Relaxed structures from a DFT study of O on N's site at the inversion domain boundary of the type IDB* on (10-10) in GaN (P63mc)

They can include metastable forms and reference structures, such as a clean host or a free molecule. Learned potentials proposed many of the starting structures, and made any amorphous part.

A guest at one site (Ga144N143O, charge +1), relaxed in r2SCAN:
288
Lattice="9.551 0 0 0 10.3685 0 0 0 33.1744" pbc="T T T"
N 0 3.192 0.888
N 3.183 3.192 0.888
N 6.367 3.19 0.877
Ga 3.192 5.149 0.864
Ga 6.367 5.146 0.865
Ga 9.542 5.149 0.864
N 0.001 8.371 0.876
N 3.182 8.371 0.876
N 6.367 8.373 0.875
Ga 3.19 10.321 0.866
Ga 6.367 10.323 0.864
Ga 9.544 10.321 0.866
Ga 1.591 2.523 1.709
N 1.591 0.601 1.802
N 4.775 0.594 1.794
N 7.959 0.594 1.794
Ga 4.782 2.541 1.782
Ga 7.952 2.541 1.782
N 1.591 5.766 1.795
N 4.776 5.781 1.794
N 7.958 5.781 1.794
Ga 1.591 7.738 1.783
Ga 4.777 7.735 1.787
Ga 7.957 7.735 1.787
O 1.591 3.189 3.633
N 4.767 3.193 3.624
N 7.967 3.193 3.624
Ga 1.591 5.233 3.633
Ga 4.782 5.152 3.627
Ga 7.952 5.152 3.627
N 1.591 8.365 3.631
N 4.774 8.371 3.632
N 7.96 8.371 3.632
Ga 1.591 10.317 3.633
Ga 4.78 10.323 3.628
Ga 7.954 10.323 3.628
N 0.006 0.602 4.545
N 3.176 0.602 4.545
N 6.367 0.599 4.548
Ga 6.367 2.545 4.547
Ga 3.188 7.736 4.549
Ga 6.367 7.733 4.549
Ga 9.546 7.736 4.549
Ga 3.249 2.522 4.583
Ga 9.485 2.522 4.583
N 0 5.767 4.551
N 3.183 5.767 4.551
N 6.367 5.781 4.55
N 0.009 3.204 6.374
N 3.174 3.204 6.374
N 6.367 3.203 6.377
Ga 6.367 5.149 6.405
Ga 0 5.152 6.415
Ga 3.183 5.152 6.415
N -0.001 8.383 6.381
N 3.183 8.383 6.381
N 6.367 8.386 6.383
Ga 0 10.325 6.412
Ga 3.182 10.325 6.412
Ga 6.367 10.33 6.404
N 1.591 0.59 7.28
N 4.774 0.595 7.275
N 7.96 0.595 7.275
Ga 1.591 2.566 7.286
Ga 4.779 2.575 7.283
Ga 7.954 2.575 7.283
N 1.591 5.775 7.282
N 4.775 5.775 7.279
N 7.959 5.775 7.279
Ga 1.591 7.758 7.282
Ga 4.777 7.759 7.282
Ga 7.957 7.759 7.282
Ga 1.591 0.658 9.24
Ga 4.775 0.66 9.235
Ga 7.959 0.66 9.235
N 1.591 2.641 9.216
N 4.774 2.644 9.214
N 7.96 2.644 9.214
Ga 1.591 5.847 9.241
Ga 4.775 5.846 9.238
Ga 7.959 5.846 9.238
N 1.591 7.827 9.217
N 4.775 7.826 9.217
N 7.959 7.826 9.217
N 3.184 0.029 10.113
N 6.367 0.031 10.11
N 9.55 0.029 10.113
Ga 0 3.271 10.109
Ga 3.183 3.271 10.109
Ga 6.367 3.271 10.108
N 0 5.214 10.113
N 3.183 5.214 10.113
N 6.367 5.214 10.113
Ga 3.184 8.453 10.109
Ga 6.367 8.454 10.108
Ga 9.55 8.453 10.109
N 0 2.63 11.945
N 3.183 2.63 11.945
N 6.367 2.63 11.944
N 0 7.815 11.946
N 3.183 7.815 11.946
N 6.367 7.815 11.946
Ga -0.001 0.68 11.964
Ga 3.184 0.68 11.964
Ga 6.367 0.681 11.963
Ga -0.001 5.865 11.965
Ga 3.183 5.865 11.965
Ga 6.367 5.865 11.964
N 1.591 0.037 12.866
N 4.776 0.037 12.866
N 7.958 0.037 12.866
Ga 1.591 3.267 12.871
Ga 4.775 3.267 12.871
Ga 7.959 3.267 12.871
N 1.591 5.221 12.866
N 4.775 5.221 12.866
N 7.959 5.221 12.866
Ga 1.591 8.451 12.871
Ga 4.775 8.451 12.871
Ga 7.959 8.451 12.871
Ga 1.591 0.675 14.712
Ga 4.775 0.675 14.712
Ga 7.959 0.675 14.712
N 1.591 2.628 14.704
N 4.775 2.628 14.703
N 7.959 2.628 14.703
Ga 1.591 5.86 14.713
Ga 4.775 5.86 14.713
Ga 7.959 5.86 14.713
N 1.591 7.813 14.704
N 4.775 7.813 14.704
N 7.959 7.813 14.704
N 0 0.036 15.623
N 3.183 0.036 15.623
N 6.367 0.036 15.623
Ga 0 3.267 15.627
Ga 3.183 3.267 15.627
Ga 6.367 3.267 15.627
N 0 5.22 15.623
N 3.183 5.22 15.623
N 6.367 5.22 15.624
Ga 0 8.451 15.627
Ga 3.183 8.451 15.627
Ga 6.367 8.451 15.628
Ga 0 0.674 17.466
Ga 3.183 0.674 17.466
Ga 6.367 0.674 17.466
N 0 2.628 17.461
N 3.183 2.628 17.461
N 6.367 2.628 17.461
Ga 0 5.859 17.466
Ga 3.183 5.859 17.466
Ga 6.367 5.859 17.466
N 0 7.812 17.462
N 3.183 7.812 17.462
N 6.367 7.812 17.462
N 1.592 0.036 18.381
N 4.775 0.036 18.381
N 7.959 0.036 18.381
Ga 1.591 3.267 18.381
Ga 4.775 3.267 18.381
Ga 7.959 3.267 18.381
N 1.591 5.22 18.381
N 4.775 5.22 18.381
N 7.959 5.22 18.381
Ga 1.591 8.452 18.381
Ga 4.775 8.452 18.381
Ga 7.959 8.452 18.381
Ga 1.592 0.674 20.222
Ga 4.775 0.674 20.222
Ga 7.959 0.674 20.222
N 1.592 2.628 20.219
N 4.775 2.628 20.219
N 7.959 2.628 20.219
Ga 1.592 5.858 20.222
Ga 4.775 5.858 20.222
Ga 7.959 5.858 20.222
N 1.591 7.812 20.219
N 4.775 7.812 20.219
N 7.959 7.812 20.219
N 0 0.038 21.139
N 3.183 0.038 21.139
N 6.367 0.038 21.139
Ga 0 3.272 21.129
Ga 3.183 3.272 21.129
Ga 6.367 3.272 21.129
N 0 5.222 21.139
N 3.183 5.222 21.139
N 6.367 5.222 21.139
Ga 0 8.457 21.129
Ga 3.183 8.457 21.129
Ga 6.367 8.457 21.129
Ga 0 0.677 22.984
Ga 3.183 0.677 22.984
Ga 6.367 0.677 22.984
N 0 2.622 22.973
N 3.183 2.622 22.973
N 6.367 2.622 22.973
Ga 0 5.861 22.984
Ga 3.183 5.861 22.984
Ga 6.367 5.861 22.984
N 0 7.806 22.973
N 3.183 7.806 22.973
N 6.367 7.806 22.973
N 1.592 0.05 23.868
N 4.775 0.05 23.868
N 7.959 0.05 23.868
Ga 1.592 3.253 23.855
Ga 4.775 3.253 23.856
Ga 7.959 3.253 23.856
N 1.592 5.234 23.868
N 4.775 5.234 23.868
N 7.959 5.234 23.868
Ga 1.592 8.437 23.855
Ga 4.775 8.437 23.855
Ga 7.959 8.437 23.855
N 1.592 3.187 25.807
N 4.775 3.188 25.808
N 7.959 3.188 25.808
Ga 1.592 5.169 25.809
Ga 4.775 5.169 25.809
Ga 7.959 5.169 25.809
N 1.592 8.372 25.807
N 4.775 8.372 25.807
N 7.959 8.372 25.807
Ga 1.592 10.353 25.809
Ga 4.775 10.353 25.809
Ga 7.959 10.353 25.809
N 0 0.614 26.703
N 3.183 0.614 26.703
N 6.367 0.614 26.703
Ga 0 2.558 26.681
Ga 3.183 2.558 26.681
Ga 6.367 2.558 26.681
N 0 5.798 26.703
N 3.183 5.798 26.703
N 6.367 5.798 26.703
Ga 0 7.743 26.68
Ga 3.183 7.743 26.68
Ga 6.367 7.743 26.68
N 0 3.195 28.538
N 3.183 3.195 28.538
N 6.367 3.195 28.539
Ga 0 5.145 28.535
Ga 3.183 5.145 28.535
Ga 6.367 5.145 28.535
N 0 8.379 28.536
N 3.183 8.379 28.536
N 6.367 8.38 28.537
Ga 0 10.329 28.535
Ga 3.183 10.329 28.535
Ga 6.367 10.329 28.536
Ga 1.592 2.557 29.442
Ga 4.775 2.557 29.443
Ga 7.959 2.557 29.443
Ga 1.592 7.742 29.442
Ga 4.775 7.742 29.442
Ga 7.959 7.742 29.442
N 1.592 0.603 29.457
N 4.775 0.603 29.457
N 7.959 0.603 29.457
N 1.592 5.787 29.456
N 4.775 5.787 29.455
N 7.959 5.787 29.455
N 1.591 3.192 31.298
N 4.775 3.194 31.297
N 7.959 3.194 31.297
Ga 1.592 5.146 31.284
Ga 4.776 5.148 31.283
Ga 7.958 5.148 31.283
N 1.591 8.376 31.293
N 4.775 8.377 31.294
N 7.959 8.377 31.294
Ga 1.591 10.328 31.284
Ga 4.776 10.329 31.284
Ga 7.958 10.329 31.284
N 0.001 0.6 32.216
N 3.182 0.6 32.216
N 6.367 0.599 32.212
Ga 3.186 2.551 32.194
Ga 6.367 2.551 32.201
Ga 9.548 2.551 32.194
N 0 5.783 32.213
N 3.183 5.783 32.213
N 6.367 5.784 32.212
Ga 0 7.737 32.199
Ga 3.184 7.737 32.199
Ga 6.367 7.737 32.201

A guest at one site (Ga144N143O, charge +1), relaxed in r2SCAN:
288
Lattice="9.551 0 0 0 10.3685 0 0 0 33.1744" pbc="T T T"
Ga 3.25 10.301 0.834
Ga 9.485 10.301 0.834
N 0.001 3.173 0.875
N 3.183 3.173 0.875
N 6.368 3.187 0.875
Ga 3.189 5.146 0.869
Ga 6.368 5.143 0.869
Ga 9.546 5.146 0.869
N 0.007 8.378 0.879
N 3.177 8.378 0.879
N 6.368 8.374 0.877
Ga 6.368 10.324 0.871
O 1.592 0.597 1.792
N 4.768 0.599 1.8
N 7.967 0.599 1.8
Ga 1.592 2.637 1.793
Ga 4.783 2.556 1.799
Ga 7.952 2.556 1.799
N 1.592 5.772 1.793
N 4.775 5.777 1.792
N 7.961 5.777 1.793
Ga 1.592 7.723 1.793
Ga 4.781 7.727 1.798
Ga 7.955 7.727 1.798
N 1.592 3.175 3.629
N 4.776 3.19 3.631
N 7.959 3.19 3.631
Ga 1.592 5.148 3.643
Ga 4.778 5.145 3.639
Ga 7.957 5.145 3.639
N 1.592 8.379 3.622
N 4.776 8.371 3.63
N 7.959 8.371 3.631
Ga 4.783 10.32 3.643
Ga 7.953 10.32 3.644
Ga 1.592 10.302 3.717
N 0 0.601 4.537
N 3.184 0.601 4.537
N 6.368 0.599 4.548
N 0.002 5.779 4.549
N 3.182 5.779 4.549
N 6.368 5.781 4.549
Ga 3.192 2.554 4.554
Ga 6.368 2.551 4.553
Ga 9.543 2.554 4.554
Ga 3.19 7.726 4.552
Ga 6.368 7.728 4.554
Ga 9.545 7.726 4.552
N 0.001 3.202 6.381
N 3.183 3.202 6.381
N 6.368 3.204 6.382
Ga 0 5.148 6.41
Ga 3.184 5.148 6.41
Ga 6.368 5.148 6.408
N 0.001 8.388 6.379
N 3.183 8.388 6.379
N 6.368 8.388 6.382
Ga 3.187 10.33 6.416
Ga 6.368 10.331 6.408
Ga 9.548 10.33 6.416
N 1.592 0.594 7.274
N 4.776 0.596 7.275
N 7.959 0.596 7.275
Ga 1.592 2.577 7.28
Ga 4.777 2.578 7.281
Ga 7.958 2.578 7.281
N 1.592 5.777 7.279
N 4.775 5.778 7.278
N 7.96 5.778 7.278
Ga 1.592 7.757 7.28
Ga 4.776 7.758 7.28
Ga 7.959 7.758 7.28
Ga 1.592 0.662 9.235
Ga 4.776 0.662 9.235
Ga 7.96 0.662 9.235
N 1.592 2.642 9.215
N 4.776 2.642 9.216
N 7.959 2.642 9.216
Ga 1.592 5.846 9.236
Ga 4.776 5.846 9.235
Ga 7.959 5.846 9.235
N 1.592 7.827 9.216
N 4.775 7.827 9.216
N 7.96 7.827 9.216
N 0 0.03 10.111
N 3.184 0.03 10.111
N 6.368 0.03 10.11
Ga 0 3.27 10.107
Ga 3.184 3.27 10.107
Ga 6.368 3.27 10.107
N 0 5.214 10.112
N 3.184 5.214 10.112
N 6.368 5.214 10.112
Ga 0 8.454 10.106
Ga 3.184 8.454 10.106
Ga 6.368 8.454 10.106
N 0 2.631 11.945
N 3.184 2.631 11.945
N 6.368 2.631 11.945
N 0 7.815 11.945
N 3.184 7.815 11.945
N 6.368 7.815 11.945
Ga 0 0.681 11.961
Ga 3.184 0.681 11.961
Ga 6.368 0.681 11.961
Ga 0 5.865 11.962
Ga 3.184 5.865 11.962
Ga 6.368 5.865 11.962
N 1.592 0.037 12.865
N 4.776 0.037 12.865
N 7.959 0.037 12.865
Ga 1.592 3.267 12.869
Ga 4.776 3.267 12.869
Ga 7.959 3.267 12.869
N 1.592 5.221 12.865
N 4.776 5.221 12.865
N 7.959 5.221 12.865
Ga 1.592 8.451 12.869
Ga 4.776 8.451 12.868
Ga 7.959 8.451 12.868
Ga 1.592 0.676 14.709
Ga 4.776 0.676 14.709
Ga 7.959 0.676 14.709
N 1.592 2.629 14.703
N 4.776 2.629 14.703
N 7.959 2.629 14.703
Ga 1.592 5.86 14.71
Ga 4.776 5.86 14.71
Ga 7.959 5.86 14.71
N 1.592 7.813 14.703
N 4.776 7.813 14.703
N 7.959 7.813 14.703
N 0 0.036 15.622
N 3.184 0.036 15.622
N 6.368 0.036 15.622
Ga 0 3.267 15.625
Ga 3.184 3.267 15.625
Ga 6.368 3.267 15.625
N 0 5.22 15.623
N 3.184 5.22 15.623
N 6.368 5.22 15.623
Ga 0 8.451 15.625
Ga 3.184 8.451 15.625
Ga 6.368 8.451 15.625
Ga 0 0.675 17.463
Ga 3.184 0.675 17.463
Ga 6.368 0.675 17.463
N 0 2.628 17.461
N 3.184 2.628 17.461
N 6.368 2.628 17.461
Ga 0 5.859 17.463
Ga 3.184 5.859 17.463
Ga 6.368 5.859 17.463
N 0 7.813 17.461
N 3.184 7.813 17.461
N 6.368 7.813 17.461
N 1.592 0.037 18.38
N 4.776 0.037 18.38
N 7.959 0.037 18.38
Ga 1.592 3.268 18.378
Ga 4.776 3.268 18.378
Ga 7.959 3.268 18.378
N 1.592 5.221 18.38
N 4.776 5.221 18.38
N 7.959 5.221 18.38
Ga 1.592 8.452 18.378
Ga 4.776 8.452 18.378
Ga 7.959 8.452 18.378
Ga 1.592 0.675 20.219
Ga 4.776 0.675 20.219
Ga 7.959 0.675 20.219
N 1.592 2.629 20.218
N 4.776 2.629 20.218
N 7.959 2.629 20.218
Ga 1.592 5.859 20.219
Ga 4.776 5.859 20.219
Ga 7.959 5.859 20.219
N 1.592 7.813 20.219
N 4.776 7.813 20.219
N 7.959 7.813 20.219
N 0 0.039 21.138
N 3.184 0.039 21.138
N 6.368 0.039 21.138
Ga 0 3.273 21.126
Ga 3.184 3.273 21.126
Ga 6.368 3.273 21.126
N 0 5.223 21.138
N 3.184 5.223 21.138
N 6.368 5.223 21.138
Ga 0 8.458 21.127
Ga 3.184 8.458 21.127
Ga 6.368 8.458 21.127
Ga 0 0.678 22.981
Ga 3.184 0.678 22.981
Ga 6.368 0.678 22.981
N 0 2.623 22.972
N 3.184 2.623 22.972
N 6.368 2.623 22.972
Ga 0 5.863 22.981
Ga 3.184 5.863 22.981
Ga 6.368 5.863 22.981
N 0 7.807 22.972
N 3.184 7.807 22.972
N 6.368 7.807 22.972
N 1.592 0.051 23.868
N 4.776 0.051 23.868
N 7.959 0.051 23.868
Ga 1.592 3.254 23.852
Ga 4.776 3.254 23.852
Ga 7.959 3.254 23.852
N 1.592 5.235 23.867
N 4.776 5.235 23.867
N 7.959 5.235 23.867
Ga 1.592 8.438 23.853
Ga 4.776 8.438 23.853
Ga 7.959 8.438 23.853
N 1.592 3.188 25.806
N 4.776 3.188 25.806
N 7.959 3.188 25.806
Ga 1.592 5.169 25.807
Ga 4.776 5.169 25.807
Ga 7.959 5.169 25.807
N 1.592 8.372 25.807
N 4.776 8.372 25.807
N 7.959 8.372 25.807
Ga 1.592 10.353 25.807
Ga 4.776 10.353 25.807
Ga 7.959 10.353 25.807
N 0 0.614 26.703
N 3.184 0.614 26.703
N 6.368 0.614 26.705
Ga 0 2.559 26.677
Ga 3.184 2.559 26.677
Ga 6.368 2.559 26.678
N 0 5.798 26.702
N 3.184 5.798 26.702
N 6.368 5.798 26.703
Ga 0 7.742 26.678
Ga 3.184 7.742 26.678
Ga 6.368 7.743 26.679
N 0 3.194 28.536
N 3.184 3.194 28.536
N 6.368 3.194 28.537
Ga 0 5.144 28.533
Ga 3.184 5.144 28.533
Ga 6.368 5.145 28.533
N 0 8.378 28.537
N 3.184 8.378 28.537
N 6.368 8.379 28.538
Ga 0 10.327 28.532
Ga 3.184 10.327 28.532
Ga 6.368 10.328 28.534
Ga 1.592 2.557 29.438
Ga 4.776 2.558 29.441
Ga 7.959 2.558 29.441
Ga 1.592 7.738 29.438
Ga 4.776 7.739 29.442
Ga 7.96 7.739 29.442
N 1.592 0.602 29.457
N 4.774 0.603 29.458
N 7.961 0.603 29.458
N 1.592 5.785 29.455
N 4.775 5.786 29.456
N 7.96 5.786 29.456
N 1.592 3.19 31.292
N 4.776 3.19 31.294
N 7.96 3.19 31.294
Ga 1.592 5.144 31.282
Ga 4.778 5.144 31.283
Ga 7.957 5.144 31.283
N 1.592 8.372 31.293
N 4.774 8.376 31.297
N 7.961 8.376 31.297
Ga 1.592 10.32 31.276
Ga 4.78 10.326 31.28
Ga 7.955 10.326 31.28
N 0.01 0.6 32.219
N 3.174 0.6 32.219
N 6.368 0.597 32.216
Ga 0.001 2.557 32.194
Ga 3.184 2.557 32.194
Ga 6.368 2.553 32.204
N 0 5.779 32.214
N 3.184 5.779 32.214
N 6.368 5.782 32.212
Ga 0.001 7.729 32.197
Ga 3.183 7.729 32.197
Ga 6.368 7.734 32.204

A guest at one site (Ga144N143O, charge +1), relaxed in r2SCAN:
288
Lattice="9.551 0 0 0 10.3685 0 0 0 33.1744" pbc="T T T"
O 0 3.188 0.875
N 3.175 3.19 0.867
N 6.375 3.19 0.867
Ga 3.191 5.148 0.868
Ga 6.36 5.148 0.868
Ga 0 5.229 0.874
N 0 8.364 0.874
N 3.182 8.369 0.875
N 6.368 8.369 0.875
Ga 0 10.315 0.874
Ga 3.189 10.319 0.868
Ga 6.362 10.319 0.868
N 1.585 0.601 1.788
N 4.775 0.597 1.79
N 7.966 0.601 1.788
Ga 1.658 2.524 1.832
Ga 4.775 2.547 1.796
Ga 7.893 2.524 1.832
N 1.591 5.765 1.793
N 4.775 5.778 1.792
N 7.96 5.765 1.793
Ga 1.597 7.737 1.798
Ga 4.775 7.734 1.798
Ga 7.954 7.737 1.798
N 1.582 3.193 3.623
N 4.775 3.19 3.625
N 7.969 3.193 3.623
Ga 4.775 5.147 3.64
Ga 1.591 5.151 3.649
Ga 7.959 5.15 3.649
N 1.592 8.372 3.628
N 4.775 8.375 3.63
N 7.959 8.372 3.628
Ga 1.591 10.323 3.646
Ga 4.775 10.327 3.639
Ga 7.96 10.323 3.646
N 0 0.595 4.549
N 3.182 0.6 4.545
N 6.369 0.6 4.545
N 3.183 5.782 4.548
N 6.367 5.782 4.548
Ga 0 2.54 4.559
Ga 3.188 2.547 4.556
Ga 6.363 2.547 4.556
N 0 5.783 4.55
Ga 0 7.734 4.553
Ga 3.186 7.734 4.552
Ga 6.365 7.734 4.552
N 0 3.204 6.38
N 3.182 3.205 6.379
N 6.369 3.205 6.379
Ga 0 5.15 6.412
Ga 3.184 5.151 6.409
Ga 6.367 5.151 6.409
N 0 8.387 6.382
N 3.183 8.388 6.382
N 6.367 8.388 6.382
Ga 0 10.331 6.412
Ga 3.183 10.332 6.408
Ga 6.367 10.332 6.408
N 1.592 0.595 7.278
N 4.775 0.596 7.276
N 7.959 0.595 7.278
Ga 1.592 2.575 7.281
Ga 4.775 2.576 7.279
Ga 7.959 2.575 7.281
N 1.592 5.778 7.279
N 4.775 5.779 7.278
N 7.959 5.778 7.279
Ga 1.592 7.76 7.281
Ga 4.775 7.761 7.28
Ga 7.959 7.76 7.281
Ga 1.592 0.662 9.235
Ga 4.775 0.662 9.233
Ga 7.959 0.662 9.235
N 1.592 2.643 9.216
N 4.775 2.644 9.215
N 7.959 2.643 9.216
Ga 1.592 5.847 9.236
Ga 4.775 5.847 9.235
Ga 7.959 5.847 9.236
N 1.592 7.827 9.217
N 4.775 7.827 9.217
N 7.959 7.827 9.217
N 0 0.031 10.112
N 3.184 0.031 10.112
N 6.367 0.031 10.112
Ga 0 3.271 10.106
Ga 3.184 3.271 10.106
Ga 6.367 3.271 10.106
N 0 5.215 10.113
N 3.184 5.215 10.113
N 6.367 5.215 10.113
Ga 0 8.455 10.106
Ga 3.184 8.455 10.106
Ga 6.367 8.455 10.106
N 0 2.631 11.946
N 3.184 2.631 11.945
N 6.367 2.631 11.945
N 0 7.816 11.946
N 3.184 7.816 11.946
N 6.367 7.816 11.946
Ga 0 0.682 11.961
Ga 3.184 0.682 11.961
Ga 6.367 0.682 11.961
Ga 0 5.866 11.962
Ga 3.184 5.866 11.961
Ga 6.367 5.866 11.961
N 1.592 0.038 12.866
N 4.775 0.037 12.866
N 7.959 0.038 12.866
Ga 1.592 3.268 12.868
Ga 4.775 3.268 12.868
Ga 7.959 3.268 12.868
N 1.592 5.222 12.866
N 4.775 5.222 12.866
N 7.959 5.222 12.866
Ga 1.592 8.452 12.868
Ga 4.775 8.452 12.868
Ga 7.959 8.452 12.868
Ga 1.592 0.676 14.709
Ga 4.775 0.676 14.709
Ga 7.959 0.676 14.709
N 1.592 2.629 14.704
N 4.775 2.629 14.704
N 7.959 2.629 14.704
Ga 1.592 5.861 14.709
Ga 4.775 5.861 14.709
Ga 7.959 5.861 14.709
N 1.592 7.814 14.704
N 4.775 7.814 14.704
N 7.959 7.814 14.704
N 0 0.037 15.623
N 3.183 0.037 15.623
N 6.367 0.037 15.623
Ga 0 3.268 15.624
Ga 3.183 3.268 15.624
Ga 6.367 3.268 15.624
N 0 5.221 15.623
N 3.183 5.221 15.623
N 6.367 5.221 15.623
Ga 0 8.452 15.624
Ga 3.183 8.452 15.624
Ga 6.367 8.452 15.624
Ga 0 0.676 17.463
Ga 3.183 0.676 17.463
Ga 6.367 0.676 17.463
N 0 2.629 17.462
N 3.183 2.629 17.462
N 6.367 2.629 17.462
Ga 0 5.86 17.463
Ga 3.183 5.86 17.463
Ga 6.367 5.86 17.463
N 0 7.813 17.462
N 3.183 7.813 17.462
N 6.367 7.813 17.462
N 1.592 0.037 18.381
N 4.775 0.037 18.381
N 7.959 0.037 18.381
Ga 1.592 3.268 18.378
Ga 4.775 3.268 18.378
Ga 7.959 3.268 18.378
N 1.592 5.221 18.381
N 4.775 5.221 18.381
N 7.959 5.221 18.381
Ga 1.592 8.453 18.378
Ga 4.775 8.453 18.378
Ga 7.959 8.453 18.378
Ga 1.592 0.675 20.219
Ga 4.775 0.675 20.219
Ga 7.959 0.675 20.219
N 1.592 2.629 20.219
N 4.775 2.629 20.219
N 7.959 2.629 20.219
Ga 1.592 5.859 20.219
Ga 4.775 5.859 20.219
Ga 7.959 5.859 20.219
N 1.592 7.814 20.219
N 4.775 7.814 20.219
N 7.959 7.814 20.219
N 0 0.039 21.139
N 3.183 0.039 21.139
N 6.367 0.039 21.139
Ga 0 3.274 21.126
Ga 3.183 3.274 21.126
Ga 6.367 3.274 21.126
N 0 5.223 21.139
N 3.183 5.223 21.139
N 6.367 5.223 21.139
Ga 0 8.458 21.126
Ga 3.183 8.458 21.126
Ga 6.367 8.458 21.126
Ga 0 0.678 22.98
Ga 3.183 0.678 22.981
Ga 6.367 0.678 22.981
N 0 2.623 22.973
N 3.184 2.623 22.973
N 6.367 2.623 22.973
Ga 0 5.863 22.98
Ga 3.183 5.863 22.981
Ga 6.367 5.863 22.981
N 0 7.807 22.972
N 3.184 7.807 22.972
N 6.367 7.807 22.972
N 1.592 0.051 23.868
N 4.775 0.051 23.868
N 7.959 0.051 23.868
Ga 1.592 3.254 23.852
Ga 4.775 3.254 23.853
Ga 7.959 3.254 23.852
N 1.592 5.235 23.868
N 4.775 5.235 23.868
N 7.959 5.235 23.868
Ga 1.592 8.438 23.851
Ga 4.775 8.438 23.852
Ga 7.959 8.438 23.851
N 1.592 3.188 25.808
N 4.775 3.188 25.808
N 7.959 3.188 25.808
Ga 1.592 5.169 25.806
Ga 4.775 5.169 25.806
Ga 7.959 5.169 25.806
N 1.592 8.372 25.806
N 4.775 8.372 25.806
N 7.959 8.372 25.806
Ga 1.592 10.352 25.806
Ga 4.775 10.353 25.807
Ga 7.959 10.352 25.806
N 0 0.613 26.704
N 3.183 0.613 26.703
N 6.368 0.613 26.703
Ga 0 2.557 26.677
Ga 3.183 2.557 26.677
Ga 6.367 2.557 26.677
N 0 5.797 26.703
N 3.183 5.797 26.703
N 6.367 5.797 26.703
Ga 0 7.742 26.676
Ga 3.183 7.742 26.677
Ga 6.367 7.742 26.677
N 0 3.192 28.54
N 3.183 3.194 28.539
N 6.367 3.194 28.539
Ga 0 5.143 28.532
Ga 3.184 5.144 28.532
Ga 6.366 5.144 28.532
N 0 8.376 28.536
N 3.183 8.377 28.536
N 6.367 8.377 28.536
Ga 0 10.325 28.533
Ga 3.184 10.326 28.533
Ga 6.367 10.326 28.533
Ga 1.594 2.552 29.435
Ga 4.775 2.553 29.441
Ga 7.956 2.552 29.435
Ga 1.592 7.739 29.439
Ga 4.775 7.739 29.442
Ga 7.959 7.739 29.439
N 1.591 0.6 29.458
N 4.775 0.6 29.455
N 7.96 0.6 29.458
N 1.591 5.783 29.456
N 4.775 5.784 29.454
N 7.96 5.783 29.456
N 1.592 3.191 31.305
N 4.775 3.19 31.294
N 7.959 3.191 31.305
Ga 1.6 5.148 31.281
Ga 4.775 5.145 31.282
Ga 7.951 5.148 31.281
N 1.59 8.37 31.293
N 4.775 8.372 31.292
N 7.961 8.37 31.293
Ga 1.598 10.32 31.283
Ga 4.775 10.322 31.282
Ga 7.953 10.32 31.283
Ga 0 2.523 32.127
N 0 0.601 32.22
N 3.184 0.593 32.211
N 6.367 0.593 32.211
Ga 3.19 2.541 32.2
Ga 6.36 2.541 32.2
N 0 5.765 32.212
N 3.184 5.78 32.211
N 6.367 5.78 32.211
Ga 0 7.737 32.2
Ga 3.186 7.735 32.204
Ga 6.365 7.735 32.204
